Relaxed structures from a DFT study of SiH2I2 adsorbed on bare Si(100), with buckled dimers (p(2×2))

They can include metastable forms and reference structures, such as a clean host or a free molecule. Learned potentials proposed many of the starting structures, and made any amorphous part.

A slab (H18I2Si57), relaxed in r2SCAN+rVV10 with the first 32 atoms held:
77
Lattice="10.8715 0 0 0 10.8715 0 0 0 30" pbc="T T F"
H 0.814 0.797 5.007
H 6.227 0.815 5
H 1.92 1.904 5.007
H 7.338 1.927 5
H 3.515 3.532 5.007
H 8.969 3.509 5
H 4.622 4.638 5.007
H 10.08 4.62 5
H 6.25 6.233 5.007
H 0.791 6.251 5
H 7.356 7.339 5.007
H 1.903 7.362 5
H 3.533 8.945 5
H 8.951 8.968 5.007
H 4.644 10.056 5
H 10.057 10.074 5.007
Si 0 0 5.929
Si 5.436 0 5.929
Si 2.718 2.718 5.929
Si 8.154 2.718 5.929
Si 0 5.436 5.929
Si 5.436 5.436 5.929
Si 2.718 8.154 5.929
Si 8.154 8.154 5.929
Si 4.077 1.359 7.287
Si 9.513 1.359 7.287
Si 1.359 4.077 7.287
Si 6.795 4.077 7.287
Si 4.077 6.795 7.287
Si 9.513 6.795 7.287
Si 1.359 9.513 7.287
Si 6.795 9.513 7.287
Si 8.143 0.014 8.644
Si 5.477 2.684 8.647
Si 10.827 2.763 8.643
Si 2.704 5.447 8.644
Si 8.176 5.414 8.642
Si 0.034 8.113 8.648
Si 5.395 8.195 8.635
Si 2.724 10.866 8.644
Si 1.334 1.385 9.907
Si 4.09 4.064 9.915
Si 6.782 6.808 9.882
Si 9.525 9.5 9.916
Si 6.835 1.363 10.094
Si 9.5 4.089 10.113
Si 1.355 6.755 10.095
Si 4.06 9.53 10.083
Si -0.001 0.003 11.238
Si 2.716 2.719 11.238
Si 5.472 5.421 11.213
Si 8.169 8.118 11.213
Si 5.436 0.026 11.463
Si 8.176 2.718 11.542
Si 0 5.414 11.542
Si 2.692 8.154 11.463
Si 4.08 1.507 12.722
Si 4.145 6.734 12.679
Si 6.855 9.445 12.68
Si 1.211 9.509 12.723
Si 9.71 1.368 12.812
Si 1.35 3.879 12.812
Si 6.665 4.119 12.764
Si 9.471 6.925 12.765
Si 3.425 4.663 13.491
Si 8.927 10.165 13.491
Si 2.151 0.567 13.641
Si 7.643 5.947 13.911
Si 5.929 7.66 13.894
Si 5.027 3.133 14.181
Si 10.457 8.563 14.181
Si 0.506 2.212 14.316
Si 5.221 8.361 16.008
I 3.419 10.178 16.032
I 8.163 5.426 16.283
H 4.551 7.302 16.798
H 6.279 9.019 16.811

A slab (H18I2Si57), relaxed in r2SCAN+rVV10 with the first 32 atoms held:
77
Lattice="10.8715 0 0 0 10.8715 0 0 0 30" pbc="T T F"
H 0.814 0.797 5.007
H 6.227 0.815 5
H 1.92 1.904 5.007
H 7.338 1.927 5
H 3.515 3.532 5.007
H 8.969 3.509 5
H 4.622 4.638 5.007
H 10.08 4.62 5
H 6.25 6.233 5.007
H 0.791 6.251 5
H 7.356 7.339 5.007
H 1.903 7.362 5
H 3.533 8.945 5
H 8.951 8.968 5.007
H 4.644 10.056 5
H 10.057 10.074 5.007
Si 0 0 5.929
Si 5.436 0 5.929
Si 2.718 2.718 5.929
Si 8.154 2.718 5.929
Si 0 5.436 5.929
Si 5.436 5.436 5.929
Si 2.718 8.154 5.929
Si 8.154 8.154 5.929
Si 4.077 1.359 7.287
Si 9.513 1.359 7.287
Si 1.359 4.077 7.287
Si 6.795 4.077 7.287
Si 4.077 6.795 7.287
Si 9.513 6.795 7.287
Si 1.359 9.513 7.287
Si 6.795 9.513 7.287
Si 8.144 0.013 8.644
Si 5.48 2.674 8.646
Si 10.826 2.763 8.641
Si 2.708 5.444 8.647
Si 8.162 5.428 8.643
Si 0.045 8.108 8.644
Si 5.387 8.202 8.639
Si 2.73 10.862 8.642
Si 1.343 1.383 9.897
Si 4.102 4.06 9.911
Si 6.768 6.822 9.895
Si 9.534 9.494 9.901
Si 6.814 1.336 10.102
Si 9.489 4.096 10.095
Si 1.382 6.773 10.101
Si 4.054 9.534 10.098
Si 0.012 0 11.22
Si 2.716 2.719 11.231
Si 5.441 5.441 11.231
Si 8.146 8.163 11.217
Si 8.155 2.715 11.506
Si 10.864 5.435 11.501
Si 2.727 8.149 11.508
Si 5.441 10.861 11.51
Si 9.667 1.349 12.744
Si 6.651 4.093 12.74
Si 9.483 6.948 12.717
Si 4.074 1.495 12.757
Si 1.346 3.927 12.758
Si 4.248 6.812 12.771
Si 6.782 9.341 12.773
Si 1.209 9.499 12.759
Si 2.015 0.686 13.494
Si 3.404 4.761 13.464
Si 8.841 10.165 13.475
Si 7.513 6.074 13.662
Si 0.441 2.261 14.207
Si 4.969 3.189 14.163
Si 10.409 8.582 14.19
Si 5.872 7.718 14.287
I 8.815 5.246 16.069
I 7.749 1.285 16.386
H 6.018 3.954 17.081
Si 7.42 3.533 17.236
H 7.922 3.586 18.624

A slab (H18I2Si57), relaxed in r2SCAN+rVV10 with the first 32 atoms held:
77
Lattice="10.8715 0 0 0 10.8715 0 0 0 30" pbc="T T F"
H 0.814 0.797 5.007
H 6.227 0.815 5
H 1.92 1.904 5.007
H 7.338 1.927 5
H 3.515 3.532 5.007
H 8.969 3.509 5
H 4.622 4.638 5.007
H 10.08 4.62 5
H 6.25 6.233 5.007
H 0.791 6.251 5
H 7.356 7.339 5.007
H 1.903 7.362 5
H 3.533 8.945 5
H 8.951 8.968 5.007
H 4.644 10.056 5
H 10.057 10.074 5.007
Si 0 0 5.929
Si 5.436 0 5.929
Si 2.718 2.718 5.929
Si 8.154 2.718 5.929
Si 0 5.436 5.929
Si 5.436 5.436 5.929
Si 2.718 8.154 5.929
Si 8.154 8.154 5.929
Si 4.077 1.359 7.287
Si 9.513 1.359 7.287
Si 1.359 4.077 7.287
Si 6.795 4.077 7.287
Si 4.077 6.795 7.287
Si 9.513 6.795 7.287
Si 1.359 9.513 7.287
Si 6.795 9.513 7.287
Si 8.142 0.012 8.642
Si 5.485 2.67 8.639
Si 10.827 2.764 8.643
Si 2.71 5.444 8.644
Si 8.164 5.427 8.647
Si 0.047 8.109 8.641
Si 5.392 8.197 8.645
Si 2.728 10.86 8.645
Si 1.341 1.383 9.903
Si 4.103 4.051 9.897
Si 6.77 6.813 9.911
Si 9.532 9.492 9.895
Si 6.817 1.338 10.099
Si 9.49 4.097 10.101
Si 1.381 6.774 10.096
Si 4.059 9.536 10.1
Si 10.862 0.007 11.22
Si 2.723 2.716 11.223
Si 5.433 5.43 11.232
Si 8.158 8.156 11.227
Si 5.432 0.009 11.509
Si 8.144 2.723 11.511
Si 0.006 5.434 11.502
Si 2.718 8.154 11.503
Si 1.39 3.933 12.729
Si 4.224 6.778 12.739
Si 1.204 9.52 12.74
Si 9.661 1.37 12.763
Si 4.089 1.526 12.77
Si 6.621 4.059 12.775
Si 9.512 6.934 12.75
Si 6.797 9.372 12.758
Si 2.029 0.708 13.471
Si 7.451 6.114 13.473
Si 8.85 10.185 13.503
Si 3.352 4.811 13.684
Si 0.467 2.286 14.184
Si 5.889 7.69 14.176
Si 10.427 8.595 14.192
Si 4.996 3.15 14.281
H 2.847 8.54 15.067
I 2.349 5.555 16.216
Si 2.558 8.047 16.427
H 1.264 8.47 16.987
I 4.33 8.645 17.97

A slab (H18I2Si57), relaxed in r2SCAN+rVV10 with the first 32 atoms held:
77
Lattice="10.8715 0 0 0 10.8715 0 0 0 30" pbc="T T F"
H 0.814 0.797 5.007
H 6.227 0.815 5
H 1.92 1.904 5.007
H 7.338 1.927 5
H 3.515 3.532 5.007
H 8.969 3.509 5
H 4.622 4.638 5.007
H 10.08 4.62 5
H 6.25 6.233 5.007
H 0.791 6.251 5
H 7.356 7.339 5.007
H 1.903 7.362 5
H 3.533 8.945 5
H 8.951 8.968 5.007
H 4.644 10.056 5
H 10.057 10.074 5.007
Si 0 0 5.929
Si 5.436 0 5.929
Si 2.718 2.718 5.929
Si 8.154 2.718 5.929
Si 0 5.436 5.929
Si 5.436 5.436 5.929
Si 2.718 8.154 5.929
Si 8.154 8.154 5.929
Si 4.077 1.359 7.287
Si 9.513 1.359 7.287
Si 1.359 4.077 7.287
Si 6.795 4.077 7.287
Si 4.077 6.795 7.287
Si 9.513 6.795 7.287
Si 1.359 9.513 7.287
Si 6.795 9.513 7.287
Si 8.143 0.01 8.643
Si 5.483 2.67 8.64
Si 10.827 2.766 8.644
Si 2.708 5.445 8.644
Si 8.166 5.428 8.645
Si 0.045 8.106 8.642
Si 5.391 8.199 8.644
Si 2.727 10.862 8.645
Si 1.341 1.386 9.904
Si 4.101 4.052 9.898
Si 6.776 6.818 9.904
Si 9.533 9.489 9.898
Si 6.817 1.337 10.098
Si 9.493 4.102 10.101
Si 1.378 6.771 10.099
Si 4.054 9.533 10.1
Si 10.869 0.001 11.217
Si 2.72 2.721 11.232
Si 5.442 5.432 11.217
Si 8.154 8.158 11.234
Si 5.43 0.005 11.504
Si 8.149 2.726 11.502
Si 0.001 5.438 11.516
Si 2.717 8.146 11.505
Si 9.658 1.363 12.743
Si 4.229 6.769 12.734
Si 1.209 9.516 12.744
Si 4.093 1.525 12.765
Si 1.37 3.925 12.758
Si 6.638 4.075 12.762
Si 9.512 6.948 12.77
Si 6.774 9.36 12.761
Si 2.035 0.701 13.467
Si 7.451 6.131 13.493
Si 8.828 10.186 13.479
Si 3.392 4.756 13.616
Si 0.458 2.252 14.185
Si 5.864 7.695 14.202
Si 10.409 8.633 14.192
Si 5.025 3.139 14.265
H 2.173 7.51 15.234
H 2.962 5.189 15.35
Si 2.256 6.327 16.115
I 0.055 5.471 16.629
I 3.647 6.724 18.049

A slab (H18I2Si57), relaxed in r2SCAN+rVV10 with the first 32 atoms held:
77
Lattice="10.8715 0 0 0 10.8715 0 0 0 30" pbc="T T F"
H 0.814 0.797 5.007
H 6.227 0.815 5
H 1.92 1.904 5.007
H 7.338 1.927 5
H 3.515 3.532 5.007
H 8.969 3.509 5
H 4.622 4.638 5.007
H 10.08 4.62 5
H 6.25 6.233 5.007
H 0.791 6.251 5
H 7.356 7.339 5.007
H 1.903 7.362 5
H 3.533 8.945 5
H 8.951 8.968 5.007
H 4.644 10.056 5
H 10.057 10.074 5.007
Si 0 0 5.929
Si 5.436 0 5.929
Si 2.718 2.718 5.929
Si 8.154 2.718 5.929
Si 0 5.436 5.929
Si 5.436 5.436 5.929
Si 2.718 8.154 5.929
Si 8.154 8.154 5.929
Si 4.077 1.359 7.287
Si 9.513 1.359 7.287
Si 1.359 4.077 7.287
Si 6.795 4.077 7.287
Si 4.077 6.795 7.287
Si 9.513 6.795 7.287
Si 1.359 9.513 7.287
Si 6.795 9.513 7.287
Si 8.138 0.011 8.643
Si 5.463 2.681 8.646
Si 10.831 2.76 8.639
Si 2.705 5.447 8.645
Si 0.043 8.107 8.637
Si 5.397 8.197 8.649
Si 2.75 10.85 8.638
Si 8.158 5.437 8.65
Si 1.358 1.37 9.875
Si 4.081 4.061 9.924
Si 6.777 6.829 9.931
Si 9.523 9.48 9.892
Si 6.793 1.337 10.087
Si 9.496 4.103 10.088
Si 1.385 6.781 10.094
Si 4.072 9.527 10.113
Si 2.714 2.691 11.234
Si 5.435 5.434 11.247
Si 0.056 10.82 11.159
Si 8.154 8.174 11.267
Si 5.444 0.005 11.534
Si 8.13 2.73 11.465
Si 10.853 5.464 11.495
Si 2.72 8.153 11.513
Si 9.613 1.256 12.571
Si 1.391 3.999 12.734
Si 1.208 9.519 12.737
Si 4.038 1.496 12.76
Si 6.66 4.084 12.771
Si 4.234 6.809 12.781
Si 9.541 6.978 12.787
Si 6.833 9.396 12.804
Si 3.469 4.737 13.518
Si 7.489 6.148 13.494
Si 8.851 10.229 13.718
Si 2.232 0.448 13.867
Si 0.498 2.123 13.866
Si 5.002 3.137 14.198
Si 5.911 7.708 14.207
Si 10.508 8.576 14.275
Si 10.276 2.48 15.899
H 9.468 3.726 15.926
I 8.447 0.702 16.117
I 2.798 10.743 16.218
H 0.141 2.325 17.175
